Relaxed structures from a DFT study of an adlayer of CH3 on Si-terminated ZrSi2(021) (axes c < a < b)

They can include metastable forms and reference structures, such as a clean host or a free molecule. Learned potentials proposed many of the starting structures, and made any amorphous part.

A slab (C9H27Si36Zr18), relaxed in rev-vdW-DF2 with the first 30 atoms held:
90
Lattice="9.9472 0 0 -3.7619 9.2084 0 0 0 25" pbc="T T F"
Si 2.498 0.55 6
Si 4.559 3.619 6
Si 6.621 6.689 6
Si 7.399 1.712 6.352
Si -0.487 4.781 6.352
Si 1.575 7.851 6.352
Zr 9.669 0.187 7.045
Zr 1.783 3.256 7.045
Zr 3.845 6.326 7.045
Zr 4.782 1.242 7.301
Zr 6.844 4.311 7.301
Zr -1.041 7.381 7.301
Si -0.833 2.787 7.994
Si 1.229 5.856 7.994
Si 3.291 8.926 7.994
Si 2.007 0.879 8.345
Si 4.068 3.949 8.345
Si 6.13 7.018 8.345
Si 5.917 2.707 9.291
Si -1.969 5.777 9.291
Si 0.093 8.846 9.291
Si 8.756 0.8 9.642
Si 0.871 3.869 9.642
Si 2.932 6.939 9.642
Zr 3.141 2.345 10.335
Zr 5.202 5.414 10.335
Zr -2.683 8.484 10.335
Zr 6.14 0.33 10.591
Zr 8.202 3.4 10.591
Zr 0.316 6.469 10.591
Si 0.495 1.894 11.236
Si 2.557 4.972 11.245
Si 4.619 8.039 11.241
Si 5.496 3.025 11.598
Si -2.415 6.056 11.622
Si -0.355 9.15 11.613
Si 7.273 1.797 12.585
Si -0.644 4.878 12.738
Si 1.393 7.979 12.717
Si -3.558 9.084 12.935
Si 2.266 2.951 13.008
Si 4.312 5.997 12.99
Zr 4.598 1.43 13.536
Zr -1.304 7.533 13.496
Zr 6.635 4.445 13.636
Zr -0.4 2.398 13.798
Zr 1.708 5.557 13.796
Zr 3.771 8.673 13.841
Si 1.973 0.937 14.341
Si 6.023 7.083 14.332
Si 4.002 4.002 14.402
Si 7.151 1.971 15.219
H 2.873 7.136 15.242
H 1.135 7.067 15.685
H -0.855 7.86 15.691
Si 5.265 0.251 15.761
H 0.354 5.055 15.781
C 2.085 7.6 15.905
H 4.534 8.655 15.925
C 1.147 1.389 16.023
H 0.029 1.476 16.01
H -0.373 3.441 16.041
Si -2.073 5.393 16.032
C 5.258 7.79 15.966
C 3.304 4.438 16.156
H 2.285 4.861 16.259
C -0.402 4.493 16.36
C -1.336 7.16 16.42
H 1.564 2.31 16.45
H 4.779 7.003 16.561
H 6.065 8.232 16.564
H 1.328 0.577 16.743
H 3.288 3.497 16.729
H 3.993 5.129 16.66
H 2.407 7.342 16.927
H -2.089 7.775 16.929
C 7.432 2.031 17.164
H -0.535 6.976 17.158
H 8.246 2.725 17.408
H -0.072 4.511 17.416
H 7.728 1.032 17.524
C 4.785 0.532 17.587
H 6.101 4.434 17.603
H 6.552 2.351 17.732
C 6.866 5.218 17.663
H 4.484 1.575 17.759
H 0.143 9.105 17.78
H 6.36 6.164 17.907
H 5.565 0.261 18.315
H 7.535 4.975 18.506

A slab (C9H27Si36Zr18), relaxed in rev-vdW-DF2 with the first 30 atoms held:
90
Lattice="9.9472 0 0 -3.7619 9.2084 0 0 0 25" pbc="T T F"
Si 2.498 0.55 6
Si 4.559 3.619 6
Si 6.621 6.689 6
Si 7.399 1.712 6.352
Si -0.487 4.781 6.352
Si 1.575 7.851 6.352
Zr 9.669 0.187 7.045
Zr 1.783 3.256 7.045
Zr 3.845 6.326 7.045
Zr 4.782 1.242 7.301
Zr 6.844 4.311 7.301
Zr -1.041 7.381 7.301
Si -0.833 2.787 7.994
Si 1.229 5.856 7.994
Si 3.291 8.926 7.994
Si 2.007 0.879 8.345
Si 4.068 3.949 8.345
Si 6.13 7.018 8.345
Si 5.917 2.707 9.291
Si -1.969 5.777 9.291
Si 0.093 8.846 9.291
Si 8.756 0.8 9.642
Si 0.871 3.869 9.642
Si 2.932 6.939 9.642
Zr 3.141 2.345 10.335
Zr 5.202 5.414 10.335
Zr -2.683 8.484 10.335
Zr 6.14 0.33 10.591
Zr 8.202 3.4 10.591
Zr 0.316 6.469 10.591
Si 0.499 1.9 11.229
Si 4.62 8.029 11.235
Si 2.569 4.96 11.251
Si 5.491 3.03 11.615
Si -2.444 6.06 11.638
Si -0.345 9.162 11.608
Si 7.277 1.774 12.576
Si -0.64 4.858 12.678
Si 1.378 8 12.712
Si -3.559 9.097 12.926
Si 2.279 2.977 13.041
Si 4.3 5.97 13.023
Zr -1.295 7.546 13.514
Zr 4.61 1.433 13.554
Zr 6.622 4.418 13.654
Zr 1.653 5.594 13.744
Zr -0.4 2.415 13.793
Zr 3.774 8.635 13.83
Si 1.976 0.959 14.332
Si 6.047 7.105 14.297
Si 3.952 4.005 14.539
Si 7.218 1.867 15.211
H 2.951 7.023 15.173
Si -1.33 5.538 15.381
H 1.188 7.036 15.535
H 1.179 4.471 15.616
Si 5.359 0.202 15.742
H -0.737 8.176 15.697
C 2.154 7.517 15.808
C 0.146 4.499 16.045
C 5.296 7.725 15.972
H 4.572 8.586 15.954
C 1.178 1.284 16.056
H 0.068 1.406 16.056
H -0.158 3.439 16.096
H 6.396 4.287 16.098
C -1.077 7.261 16.242
C 3.749 4.152 16.466
C 7.166 4.968 16.522
H 4.814 6.908 16.523
H 1.63 2.148 16.556
H 6.103 8.135 16.594
H 1.35 0.407 16.698
H 2.836 3.645 16.805
H 3.694 5.194 16.817
H 2.426 7.232 16.838
H -1.973 7.547 16.805
H 6.636 5.84 16.917
H 4.598 3.666 16.971
H -0.276 7.069 16.974
H 0.319 4.783 17.1
C 7.585 1.952 17.152
H 8.484 2.554 17.342
H 7.593 4.413 17.369
H 7.795 0.936 17.52
C 4.994 0.429 17.606
H 4.728 1.472 17.827
H 6.769 2.37 17.756
H 0.349 9.02 17.837
H 5.809 0.118 18.277

A slab (C9H27Si36Zr18), relaxed in rev-vdW-DF2 with the first 30 atoms held:
90
Lattice="9.9472 0 0 -3.7619 9.2084 0 0 0 25" pbc="T T F"
Si 2.498 0.55 6
Si 4.559 3.619 6
Si 6.621 6.689 6
Si 7.399 1.712 6.352
Si -0.487 4.781 6.352
Si 1.575 7.851 6.352
Zr 9.669 0.187 7.045
Zr 1.783 3.256 7.045
Zr 3.845 6.326 7.045
Zr 4.782 1.242 7.301
Zr 6.844 4.311 7.301
Zr -1.041 7.381 7.301
Si -0.833 2.787 7.994
Si 1.229 5.856 7.994
Si 3.291 8.926 7.994
Si 2.007 0.879 8.345
Si 4.068 3.949 8.345
Si 6.13 7.018 8.345
Si 5.917 2.707 9.291
Si -1.969 5.777 9.291
Si 0.093 8.846 9.291
Si 8.756 0.8 9.642
Si 0.871 3.869 9.642
Si 2.932 6.939 9.642
Zr 3.141 2.345 10.335
Zr 5.202 5.414 10.335
Zr -2.683 8.484 10.335
Zr 6.14 0.33 10.591
Zr 8.202 3.4 10.591
Zr 0.316 6.469 10.591
Si 0.505 1.891 11.259
Si 2.567 4.96 11.259
Si 4.629 8.03 11.259
Si 5.438 3.013 11.626
Si -2.448 6.083 11.626
Si -0.386 9.152 11.626
Si 7.245 1.812 12.578
Si -0.64 4.882 12.578
Si 1.422 7.951 12.578
Si 2.257 2.927 13.034
Si 4.319 5.997 13.033
Si -3.566 9.066 13.033
Zr 4.563 1.345 13.546
Zr 6.625 4.415 13.546
Zr -1.26 7.484 13.547
Zr -0.436 2.542 13.774
Zr 1.626 5.612 13.775
Zr 3.688 8.681 13.775
Si 1.908 0.947 14.469
Si 3.97 4.017 14.469
Si 6.032 7.086 14.469
Si 6.716 2.11 15.207
Si -1.169 5.177 15.207
Si 0.892 8.249 15.207
H 9.448 1.207 15.424
H 1.565 4.282 15.428
H 3.624 7.345 15.424
C 8.371 1.154 15.734
C 0.486 4.22 15.732
C 2.547 7.293 15.734
H 8.266 0.044 15.792
H 0.39 3.108 15.781
H 2.44 6.183 15.793
C 1.782 1.074 16.407
C 3.845 4.146 16.407
C 5.906 7.215 16.408
H 1.23 0.208 16.8
H 2.796 1.032 16.822
H 8.409 1.428 16.8
H 1.305 1.978 16.807
H 3.291 3.282 16.801
H 4.859 4.102 16.822
H 0.519 4.485 16.801
H 3.371 5.052 16.805
H 5.348 6.353 16.802
H 6.919 7.167 16.824
H 2.586 7.567 16.801
H 5.435 8.122 16.805
H 4.926 1.92 17.047
C 6.02 1.89 17.017
C -1.865 4.956 17.017
H 6.988 4.989 17.048
C 0.196 8.027 17.017
H -0.898 8.056 17.047
H 6.332 0.899 17.385
H -1.554 3.964 17.384
H 0.511 7.036 17.384
H 6.409 2.651 17.714
H -1.474 5.715 17.716
H 0.584 8.788 17.715

A slab (C10H30Si36Zr18), relaxed in rev-vdW-DF2 with the first 30 atoms held:
94
Lattice="9.9472 0 0 -3.7619 9.2084 0 0 0 25" pbc="T T F"
Si 2.498 0.55 6
Si 4.559 3.619 6
Si 6.621 6.689 6
Si 7.399 1.712 6.352
Si -0.487 4.781 6.352
Si 1.575 7.851 6.352
Zr 9.669 0.187 7.045
Zr 1.783 3.256 7.045
Zr 3.845 6.326 7.045
Zr 4.782 1.242 7.301
Zr 6.844 4.311 7.301
Zr -1.041 7.381 7.301
Si -0.833 2.787 7.994
Si 1.229 5.856 7.994
Si 3.291 8.926 7.994
Si 2.007 0.879 8.345
Si 4.068 3.949 8.345
Si 6.13 7.018 8.345
Si 5.917 2.707 9.291
Si -1.969 5.777 9.291
Si 0.093 8.846 9.291
Si 8.756 0.8 9.642
Si 0.871 3.869 9.642
Si 2.932 6.939 9.642
Zr 3.141 2.345 10.335
Zr 5.202 5.414 10.335
Zr -2.683 8.484 10.335
Zr 6.14 0.33 10.591
Zr 8.202 3.4 10.591
Zr 0.316 6.469 10.591
Si 2.562 4.956 11.212
Si 0.5 1.893 11.258
Si 4.621 8.03 11.255
Si 5.479 3.022 11.615
Si -2.448 6.067 11.619
Si -0.368 9.159 11.612
Si 7.239 1.829 12.68
Si -0.674 4.89 12.651
Si 1.405 7.972 12.668
Si 2.231 2.91 12.975
Si 4.338 6.036 12.988
Si -3.566 9.083 13.04
Zr -1.277 7.536 13.478
Zr 4.543 1.423 13.57
Zr 6.596 4.429 13.652
Zr 1.707 5.536 13.675
Zr -0.385 2.53 13.774
Zr 3.709 8.646 13.752
Si 3.933 4.035 14.325
Si 6.04 7.065 14.443
Si 1.932 0.911 14.457
H 0.634 3.887 15.221
H -0.024 6.628 15.16
H 3.068 7.292 15.348
Si 6.132 2.471 15.735
Si 4.956 0.117 15.776
H 8.308 1.034 15.758
C 3.033 4.611 15.935
Si -1.731 4.854 15.941
H 2.116 5.248 15.881
C -0.826 6.554 15.949
H -1.502 7.432 15.857
C -0.106 3.8 16.069
C 2.429 7.849 16.089
C 1.473 0.932 16.338
H -0.231 2.73 16.282
C 5.714 7.38 16.33
H 1.729 7.064 16.412
H 0.398 0.838 16.536
C 7.628 1.498 16.514
H 2.705 3.728 16.497
H 3.716 5.196 16.562
H 5.23 8.335 16.57
H 5.09 6.57 16.734
H 1.963 0.081 16.833
H 1.836 1.848 16.827
H 0.472 4.172 16.93
H -0.28 6.708 16.892
H 6.666 7.363 16.88
H 3.079 8.027 16.959
H 8.239 2.158 17.141
H 7.295 0.693 17.181
H 4.243 2.807 17.422
C 5.303 3.076 17.373
H 5.373 4.165 17.479
C 4.444 0.127 17.636
C 7.834 4.849 17.839
H 3.7 0.883 17.9
H 0.283 8.35 17.922
H 6.991 5.501 18.108
H 5.795 2.623 18.248
H 5.337 0.301 18.26
H 7.624 3.857 18.256
H -1.215 5.239 18.349

A slab (C10H30Si36Zr18), relaxed in rev-vdW-DF2 with the first 30 atoms held:
94
Lattice="9.9472 0 0 -3.7619 9.2084 0 0 0 25" pbc="T T F"
Si 2.498 0.55 6
Si 4.559 3.619 6
Si 6.621 6.689 6
Si 7.399 1.712 6.352
Si -0.487 4.781 6.352
Si 1.575 7.851 6.352
Zr 9.669 0.187 7.045
Zr 1.783 3.256 7.045
Zr 3.845 6.326 7.045
Zr 4.782 1.242 7.301
Zr 6.844 4.311 7.301
Zr -1.041 7.381 7.301
Si -0.833 2.787 7.994
Si 1.229 5.856 7.994
Si 3.291 8.926 7.994
Si 2.007 0.879 8.345
Si 4.068 3.949 8.345
Si 6.13 7.018 8.345
Si 5.917 2.707 9.291
Si -1.969 5.777 9.291
Si 0.093 8.846 9.291
Si 8.756 0.8 9.642
Si 0.871 3.869 9.642
Si 2.932 6.939 9.642
Zr 3.141 2.345 10.335
Zr 5.202 5.414 10.335
Zr -2.683 8.484 10.335
Zr 6.14 0.33 10.591
Zr 8.202 3.4 10.591
Zr 0.316 6.469 10.591
Si 0.508 1.883 11.24
Si 2.581 4.946 11.226
Si 4.631 8.018 11.245
Si 5.46 3.05 11.638
Si -0.406 9.173 11.626
Si -2.462 6.094 11.653
Si 1.47 7.945 12.505
Si -0.636 4.885 12.565
Si 7.174 1.861 12.726
Si 2.252 2.94 12.989
Si 4.363 5.992 13.051
Si -3.596 9.078 13.053
Zr 4.518 1.399 13.51
Zr -1.252 7.534 13.588
Zr -0.395 2.527 13.702
Zr 6.661 4.45 13.685
Zr 1.643 5.565 13.698
Zr 3.684 8.613 13.718
Si 1.845 0.936 14.461
Si 3.976 4.014 14.492
Si 6.027 7.098 14.504
Si 1.085 8.282 14.881
Si -0.993 5.166 15.031
H 1.66 4.293 15.328
H 7.008 1.024 15.458
H 8.803 1.287 15.509
H 2.695 6.166 15.539
C 0.575 4.189 15.627
H 0.534 3.07 15.659
C 2.479 7.238 15.727
H 3.517 7.65 15.752
H 4.485 1.434 15.947
C 7.847 1.417 16.07
H -1.371 7.49 16.102
C 4.667 0.385 16.284
C 1.524 0.985 16.388
C 3.728 4.17 16.418
C 5.707 7.383 16.402
C -1.095 6.474 16.455
H 0.462 1.055 16.646
Si 7.332 3.211 16.633
H 5.167 8.308 16.634
H 0.6 4.446 16.693
H 2.039 1.841 16.849
H 3.468 3.186 16.83
H 4.695 4.459 16.84
H 2.974 4.871 16.797
H 5.128 6.534 16.793
H 2.176 7.278 16.787
H 1.899 0.077 16.88
H 3.826 0.151 16.948
H 5.587 0.41 16.88
H 7.981 0.798 16.976
H -0.131 6.567 16.979
H 6.647 7.424 16.96
H -1.878 6.18 17.169
H 5.05 2.464 17.727
H -0.293 2.936 17.758
C 6.044 2.799 18.019
C -1.213 3.498 17.968
H -0.938 4.543 18.159
H 6.502 2.01 18.641
H 5.927 3.689 18.661
H 8.342 3.102 18.917

A slab (C10H30Si36Zr18), relaxed in rev-vdW-DF2 with the first 30 atoms held:
94
Lattice="9.9472 0 0 -3.7619 9.2084 0 0 0 25" pbc="T T F"
Si 2.498 0.55 6
Si 4.559 3.619 6
Si 6.621 6.689 6
Si 7.399 1.712 6.352
Si -0.487 4.781 6.352
Si 1.575 7.851 6.352
Zr 9.669 0.187 7.045
Zr 1.783 3.256 7.045
Zr 3.845 6.326 7.045
Zr 4.782 1.242 7.301
Zr 6.844 4.311 7.301
Zr -1.041 7.381 7.301
Si -0.833 2.787 7.994
Si 1.229 5.856 7.994
Si 3.291 8.926 7.994
Si 2.007 0.879 8.345
Si 4.068 3.949 8.345
Si 6.13 7.018 8.345
Si 5.917 2.707 9.291
Si -1.969 5.777 9.291
Si 0.093 8.846 9.291
Si 8.756 0.8 9.642
Si 0.871 3.869 9.642
Si 2.932 6.939 9.642
Zr 3.141 2.345 10.335
Zr 5.202 5.414 10.335
Zr -2.683 8.484 10.335
Zr 6.14 0.33 10.591
Zr 8.202 3.4 10.591
Zr 0.316 6.469 10.591
Si 0.509 1.883 11.24
Si 2.581 4.946 11.225
Si 4.631 8.018 11.244
Si 5.46 3.05 11.639
Si -0.406 9.173 11.626
Si -2.463 6.094 11.653
Si 1.47 7.945 12.504
Si -0.636 4.885 12.564
Si 7.175 1.861 12.726
Si 2.252 2.94 12.99
Si 4.362 5.991 13.05
Si -3.595 9.078 13.053
Zr 4.519 1.399 13.51
Zr -1.252 7.534 13.589
Zr -0.394 2.528 13.701
Zr 6.659 4.451 13.686
Zr 1.643 5.565 13.697
Zr 3.685 8.613 13.716
Si 1.845 0.937 14.461
Si 3.975 4.015 14.493
Si 6.026 7.099 14.503
Si 1.087 8.284 14.878
Si -0.994 5.168 15.029
H 1.657 4.295 15.329
H 7.017 1.034 15.463
H 8.809 1.305 15.515
H 2.694 6.166 15.538
C 0.572 4.193 15.628
H 0.529 3.073 15.663
C 2.478 7.237 15.726
H 3.516 7.649 15.754
H 4.491 1.438 15.944
C 7.853 1.433 16.075
H -1.371 7.502 16.082
C 4.671 0.388 16.28
C 1.528 0.987 16.387
C 3.727 4.172 16.418
C -1.098 6.486 16.442
C 5.707 7.391 16.399
H 0.466 1.065 16.648
Si 7.328 3.225 16.635
H 5.163 8.316 16.629
H 0.596 4.454 16.694
H 2.049 1.839 16.847
H 3.471 3.188 16.832
H 4.694 4.463 16.839
H 2.972 4.872 16.798
H 5.135 6.541 16.798
H 2.171 7.277 16.785
H 1.897 0.076 16.878
H 3.832 0.156 16.947
H 5.593 0.413 16.874
H 7.99 0.816 16.982
H -0.136 6.582 16.97
H 6.648 7.442 16.955
H -1.885 6.2 17.154
H 5.052 2.456 17.727
H -0.305 2.951 17.775
C 6.04 2.805 18.02
C -1.221 3.524 17.973
H -0.938 4.569 18.149
H 6.506 2.024 18.647
H 5.91 3.695 18.658
H 8.327 3.146 18.925

A slab (C10H30Si36Zr18), relaxed in rev-vdW-DF2 with the first 30 atoms held:
94
Lattice="9.9472 0 0 -3.7619 9.2084 0 0 0 25" pbc="T T F"
Si 2.498 0.55 6
Si 4.559 3.619 6
Si 6.621 6.689 6
Si 7.399 1.712 6.352
Si -0.487 4.781 6.352
Si 1.575 7.851 6.352
Zr 9.669 0.187 7.045
Zr 1.783 3.256 7.045
Zr 3.845 6.326 7.045
Zr 4.782 1.242 7.301
Zr 6.844 4.311 7.301
Zr -1.041 7.381 7.301
Si -0.833 2.787 7.994
Si 1.229 5.856 7.994
Si 3.291 8.926 7.994
Si 2.007 0.879 8.345
Si 4.068 3.949 8.345
Si 6.13 7.018 8.345
Si 5.917 2.707 9.291
Si -1.969 5.777 9.291
Si 0.093 8.846 9.291
Si 8.756 0.8 9.642
Si 0.871 3.869 9.642
Si 2.932 6.939 9.642
Zr 3.141 2.345 10.335
Zr 5.202 5.414 10.335
Zr -2.683 8.484 10.335
Zr 6.14 0.33 10.591
Zr 8.202 3.4 10.591
Zr 0.316 6.469 10.591
Si 0.509 1.883 11.24
Si 2.581 4.946 11.226
Si 4.631 8.018 11.244
Si 5.46 3.05 11.638
Si -0.406 9.173 11.626
Si -2.462 6.094 11.653
Si 1.47 7.945 12.504
Si -0.636 4.885 12.565
Si 7.175 1.861 12.726
Si 2.252 2.939 12.989
Si 4.362 5.991 13.05
Si -3.595 9.077 13.053
Zr 4.519 1.399 13.51
Zr -1.252 7.534 13.59
Zr -0.395 2.527 13.702
Zr 6.66 4.451 13.684
Zr 1.643 5.564 13.697
Zr 3.685 8.613 13.717
Si 1.846 0.937 14.461
Si 3.976 4.014 14.492
Si 6.027 7.098 14.503
Si 1.087 8.284 14.879
Si -0.995 5.167 15.03
H 1.657 4.291 15.325
H 7.017 1.029 15.463
H 8.811 1.299 15.515
H 2.693 6.165 15.538
C 0.573 4.191 15.627
H 0.528 3.072 15.662
C 2.478 7.237 15.726
H 3.517 7.648 15.753
H 4.497 1.438 15.946
C 7.854 1.426 16.075
H -1.372 7.497 16.091
C 4.673 0.388 16.283
C 1.529 0.986 16.388
C 3.728 4.169 16.418
C -1.096 6.482 16.448
C 5.708 7.385 16.4
H 0.467 1.055 16.649
Si 7.335 3.218 16.637
H 5.17 8.313 16.631
H 0.6 4.452 16.693
H 2.043 1.842 16.849
H 3.476 3.183 16.83
H 4.694 4.463 16.839
H 2.97 4.865 16.798
H 5.128 6.538 16.794
H 2.174 7.276 16.786
H 1.905 0.078 16.879
H 3.834 0.158 16.95
H 5.595 0.411 16.876
H 7.991 0.808 16.981
H -0.133 6.578 16.973
H 6.648 7.425 16.958
H -1.88 6.192 17.162
H 5.055 2.462 17.731
H -0.293 2.946 17.769
C 6.046 2.805 18.023
C -1.212 3.512 17.973
H -0.935 4.559 18.156
H 6.508 2.022 18.65
H 5.922 3.697 18.66
H 8.339 3.126 18.923

A slab (C11H33Si36Zr18), relaxed in rev-vdW-DF2 with the first 30 atoms held:
98
Lattice="9.9472 0 0 -3.7619 9.2084 0 0 0 25" pbc="T T F"
Si 2.498 0.55 6
Si 4.559 3.619 6
Si 6.621 6.689 6
Si 7.399 1.712 6.352
Si -0.487 4.781 6.352
Si 1.575 7.851 6.352
Zr 9.669 0.187 7.045
Zr 1.783 3.256 7.045
Zr 3.845 6.326 7.045
Zr 4.782 1.242 7.301
Zr 6.844 4.311 7.301
Zr -1.041 7.381 7.301
Si -0.833 2.787 7.994
Si 1.229 5.856 7.994
Si 3.291 8.926 7.994
Si 2.007 0.879 8.345
Si 4.068 3.949 8.345
Si 6.13 7.018 8.345
Si 5.917 2.707 9.291
Si -1.969 5.777 9.291
Si 0.093 8.846 9.291
Si 8.756 0.8 9.642
Si 0.871 3.869 9.642
Si 2.932 6.939 9.642
Zr 3.141 2.345 10.335
Zr 5.202 5.414 10.335
Zr -2.683 8.484 10.335
Zr 6.14 0.33 10.591
Zr 8.202 3.4 10.591
Zr 0.316 6.469 10.591
Si 4.65 8.031 11.231
Si 0.51 1.877 11.255
Si 2.551 4.938 11.258
Si 5.437 3.027 11.613
Si -2.431 6.125 11.633
Si -0.434 9.156 11.659
Si 7.192 1.857 12.678
Si -0.694 4.931 12.653
Si 1.33 8.023 12.666
Si 4.271 5.994 12.939
Si 2.225 2.978 12.987
Si -3.583 9.09 12.977
Zr 4.496 1.452 13.536
Zr 6.597 4.485 13.562
Zr 3.698 8.628 13.626
Zr -0.413 2.51 13.729
Zr 1.628 5.614 13.733
Zr -1.34 7.516 13.771
Si 5.854 7.072 14.419
Si 3.92 4.061 14.467
Si 1.925 1.104 14.807
H 9.088 0.924 15.092
H 3.04 6.361 15.125
H 5.585 0.64 15.26
H 0.475 3.363 15.458
Si -1.521 5.22 15.56
Si 7.115 2.948 15.662
C 8.316 1.389 15.778
H 1.104 4.95 15.825
C 2.465 7.072 15.779
H -2.119 7.644 15.789
H 3.071 8.002 15.765
H 7.538 0.603 15.868
C 0.164 4.343 15.889
Si 0.632 7.684 15.869
C -2.072 8.741 15.981
C 4.887 0.312 16.084
H 4.075 1.03 16.224
C 5.392 7.25 16.303
C 4.064 4.17 16.397
H -3.062 8.965 16.386
H 2.08 3.106 16.5
C 1.935 2.034 16.55
H 4.985 4.722 16.605
H 4.639 6.508 16.552
H 4.992 8.233 16.58
H 8.816 1.39 16.762
H 4.204 3.163 16.802
H 2.69 6.669 16.777
H -1.364 8.858 16.81
H 3.237 4.649 16.944
H 6.247 7.065 16.948
H 5.538 0.388 16.969
H 0.969 1.833 17.042
H 0.165 4.09 16.963
H 2.704 1.631 17.229
C -2.036 5.585 17.401
C 6.823 2.801 17.578
H 6.867 5.319 17.591
H -1.916 6.641 17.666
H 6.503 1.774 17.808
C 0.486 7.295 17.767
H 6.079 3.483 17.998
H 0.495 6.222 18.001
H 7.775 2.961 18.11
H -1.417 5.006 18.102
H 1.388 7.737 18.223
H -0.377 7.74 18.278

A slab (C11H33Si36Zr18), relaxed in rev-vdW-DF2 with the first 30 atoms held:
98
Lattice="9.9472 0 0 -3.7619 9.2084 0 0 0 25" pbc="T T F"
Si 2.498 0.55 6
Si 4.559 3.619 6
Si 6.621 6.689 6
Si 7.399 1.712 6.352
Si -0.487 4.781 6.352
Si 1.575 7.851 6.352
Zr 9.669 0.187 7.045
Zr 1.783 3.256 7.045
Zr 3.845 6.326 7.045
Zr 4.782 1.242 7.301
Zr 6.844 4.311 7.301
Zr -1.041 7.381 7.301
Si -0.833 2.787 7.994
Si 1.229 5.856 7.994
Si 3.291 8.926 7.994
Si 2.007 0.879 8.345
Si 4.068 3.949 8.345
Si 6.13 7.018 8.345
Si 5.917 2.707 9.291
Si -1.969 5.777 9.291
Si 0.093 8.846 9.291
Si 8.756 0.8 9.642
Si 0.871 3.869 9.642
Si 2.932 6.939 9.642
Zr 3.141 2.345 10.335
Zr 5.202 5.414 10.335
Zr -2.683 8.484 10.335
Zr 6.14 0.33 10.591
Zr 8.202 3.4 10.591
Zr 0.316 6.469 10.591
Si 0.504 1.887 11.258
Si 2.552 4.965 11.253
Si 4.628 8.031 11.26
Si 5.448 3.015 11.604
Si -2.426 6.068 11.606
Si -0.345 9.144 11.596
Si 7.292 1.802 12.536
Si -0.678 4.902 12.722
Si 1.404 7.96 12.732
Si 2.214 2.93 13.006
Si 4.327 6.037 13.044
Si -3.565 9.063 13.032
Zr 4.534 1.406 13.5
Zr -1.267 7.548 13.453
Zr 6.604 4.438 13.559
Zr -0.439 2.463 13.786
Zr 1.688 5.544 13.794
Zr 3.715 8.699 13.764
Si 3.959 4.007 14.357
Si 1.941 0.915 14.476
Si 6.085 7.068 14.467
Si 6.653 1.973 15.249
H 0.636 3.608 15.302
H 9.274 1.073 15.571
C 8.203 0.903 15.844
Si 7.871 4.177 15.823
H 4.365 8.982 15.84
H 0.112 5.196 15.902
C -0.119 4.105 15.982
C 3.174 4.661 16.006
H 2.495 5.567 15.971
C 1.842 1.099 16.416
C 6.098 7.246 16.396
H 2.639 3.878 16.56
H 4.004 5.027 16.63
H 4.958 0.853 16.762
H 0.955 1.608 16.821
H 2.732 1.65 16.755
H 7.052 6.832 16.757
H 6.017 8.276 16.765
H 1.892 0.097 16.863
H 8.177 1.104 16.928
C 5.572 1.765 16.855
H 5.291 6.654 16.853
H 4.896 2.62 16.993
H 0.189 3.777 16.988
H 0.153 7.218 17.235
H 3.11 7.415 17.637
C 7.529 4.147 17.713
H 6.187 1.659 17.764
H 6.459 4.262 17.934
H 7.895 3.23 18.206
H -1.883 4.997 18.169
C -0.012 7.545 18.277
H -0.093 8.643 18.264
H 1.708 4.678 18.554
H -0.982 7.146 18.614
C 3.015 7.669 18.706
H 3.06 8.767 18.79
H 3.891 7.256 19.23
Si 1.396 7.012 19.408
C 1.469 5.134 19.527
H 0.508 4.716 19.869
H 2.245 4.814 20.24
C 1.11 7.73 21.124
H 1.05 8.829 21.087
H 0.171 7.359 21.561
H 1.927 7.463 21.811

A slab (C11H33Si36Zr18), relaxed in rev-vdW-DF2 with the first 30 atoms held:
98
Lattice="9.9472 0 0 -3.7619 9.2084 0 0 0 25" pbc="T T F"
Si 2.498 0.55 6
Si 4.559 3.619 6
Si 6.621 6.689 6
Si 7.399 1.712 6.352
Si -0.487 4.781 6.352
Si 1.575 7.851 6.352
Zr 9.669 0.187 7.045
Zr 1.783 3.256 7.045
Zr 3.845 6.326 7.045
Zr 4.782 1.242 7.301
Zr 6.844 4.311 7.301
Zr -1.041 7.381 7.301
Si -0.833 2.787 7.994
Si 1.229 5.856 7.994
Si 3.291 8.926 7.994
Si 2.007 0.879 8.345
Si 4.068 3.949 8.345
Si 6.13 7.018 8.345
Si 5.917 2.707 9.291
Si -1.969 5.777 9.291
Si 0.093 8.846 9.291
Si 8.756 0.8 9.642
Si 0.871 3.869 9.642
Si 2.932 6.939 9.642
Zr 3.141 2.345 10.335
Zr 5.202 5.414 10.335
Zr -2.683 8.484 10.335
Zr 6.14 0.33 10.591
Zr 8.202 3.4 10.591
Zr 0.316 6.469 10.591
Si 4.636 8.037 11.233
Si 0.497 1.89 11.251
Si 2.545 4.984 11.264
Si 5.448 3.027 11.592
Si -2.395 6.059 11.631
Si -0.384 9.144 11.595
Si 7.239 1.823 12.593
Si -0.619 4.909 12.746
Si 1.353 8.018 12.709
Si 4.34 6.023 12.946
Si 2.201 2.977 13.018
Si -3.559 9.06 13.063
Zr 4.528 1.431 13.472
Zr -1.255 7.527 13.536
Zr 6.591 4.4 13.574
Zr -0.465 2.482 13.753
Zr 3.702 8.626 13.75
Zr 1.757 5.706 13.98
Si 3.965 4.029 14.339
Si 1.955 0.936 14.445
Si 6.05 7.023 14.495
H 3.855 7.196 15.172
H 8.564 0.573 15.466
H 0.522 3.193 15.475
C 2.765 7.24 15.492
H 2.362 8.274 15.473
Si 6.282 2.023 15.568
Si 7.762 4.008 15.885
H -1.397 7.917 15.856
C 3.176 4.406 16.035
H -1.786 6.18 16.017
C -0.314 3.555 16.129
H 2.154 4.87 16.06
C 7.783 0.924 16.199
H 0.05 4.576 16.323
C 1.649 1.108 16.355
C 5.825 7.262 16.417
H 4.614 0.071 16.542
C -1.226 7.005 16.482
H 3.048 3.458 16.568
H 3.823 5.057 16.639
Si 0.62 6.794 16.587
H 2.945 7.024 16.556
H 7.401 0.038 16.721
H 0.623 0.856 16.652
H 1.853 2.122 16.712
H 4.798 7.384 16.766
H 6.388 8.136 16.763
H 2.331 0.434 16.887
H 8.385 1.47 16.939
H 6.236 6.379 16.915
H -0.19 2.987 17.062
H 4.333 1.9 17.229
C 5.339 2.334 17.238
C 0.959 8.508 17.316
H 5.226 3.408 17.419
H -1.708 7.256 17.44
C 7.57 4.295 17.785
H 1.946 8.622 17.786
H 5.882 1.897 18.09
H 6.615 4.749 18.074
H -1.565 4.952 18.125
H 0.206 8.708 18.097
H 1.025 4.703 18.157
C 1.102 5.797 18.168
H 7.665 3.34 18.326
H 2.139 6.05 18.444
H 0.455 6.178 18.977
